Relaxed structures: AuSnSb

In AuSnSb, every Sn atom was replaced by Cu, Ge or Cd. Each began in the structure of AuSnSb, and the atoms and the lattice relaxed within its symmetry.

AuSnSb (P213), relaxed in PBEsol (GPAW):
{"group": "P2_13", "cell": {"a": 6.631}, "sites": [["Au", "4a", 0.0004, 0.4996, 0.5004], ["Sb", "4a", 0.1279, 0.8721, 0.3721], ["Sn", "4a", 0.1222, 0.6222, 0.8778]]}

AuSnSb (P213), relaxed in BEEF-vdW (VASP):
{"group": "P2_13", "cell": {"a": 6.843}, "sites": [["Au", "4a", 0.0001, 0.4999, 0.5001], ["Sb", "4a", 0.1288, 0.8712, 0.3712], ["Sn", "4a", 0.1201, 0.6201, 0.8799]]}

AuCuSb (P213), relaxed in BEEF-vdW (VASP):
{"group": "P2_13", "cell": {"a": 6.278}, "sites": [["Au", "4a", 0.0015, 0.0015, 0.0015], ["Cu", "4a", 0.2487, 0.7487, 0.7513], ["Sb", "4a", 0.0006, 0.9994, 0.4994]]}

AuCuSb (P213), relaxed in r2SCAN (VASP):
{"group": "P2_13", "cell": {"a": 6.153}, "sites": [["Au", "4a", 0.005, 0.005, 0.005], ["Cu", "4a", 0.2453, 0.7453, 0.7547], ["Sb", "4a", 0.0021, 0.9979, 0.4979]]}

AuGeSb (P213), relaxed in BEEF-vdW (VASP):
{"group": "P2_13", "cell": {"a": 6.586}, "sites": [["Au", "4a", 0.0132, 0.4868, 0.5132], ["Ge", "4a", 0.1174, 0.6174, 0.8826], ["Sb", "4a", 0.123, 0.877, 0.377]]}

AuCdSb (P213), relaxed in BEEF-vdW (VASP):
{"group": "P2_13", "cell": {"a": 6.826}, "sites": [["Au", "4a", 0.0252, 0.0252, 0.0252], ["Cd", "4a", 0.1695, 0.6695, 0.8305], ["Sb", "4a", 0.0781, 0.9219, 0.4219]]}

AuCdSb (P213), relaxed in r2SCAN (VASP):
{"group": "P2_13", "cell": {"a": 6.673}, "sites": [["Au", "4a", 0.0262, 0.0262, 0.0262], ["Cd", "4a", 0.1707, 0.6707, 0.8293], ["Sb", "4a", 0.077, 0.923, 0.423]]}

AuGeSb (P213), held on the lattice of AuSnSb, relaxed in PBEsol (GPAW):
{"group": "P2_13", "cell": {"a": 6.631}, "sites": [["Au", "4a", 0.012, 0.488, 0.512], ["Ge", "4a", 0.1173, 0.6173, 0.8827], ["Sb", "4a", 0.123, 0.877, 0.377]]}

AuGeSb (P213), held on the lattice of AuSnSb, relaxed in BEEF-vdW (VASP):
{"group": "P2_13", "cell": {"a": 6.842}, "sites": [["Au", "4a", 0.0114, 0.4886, 0.5114], ["Ge", "4a", 0.116, 0.616, 0.884], ["Sb", "4a", 0.1214, 0.8786, 0.3786]]}
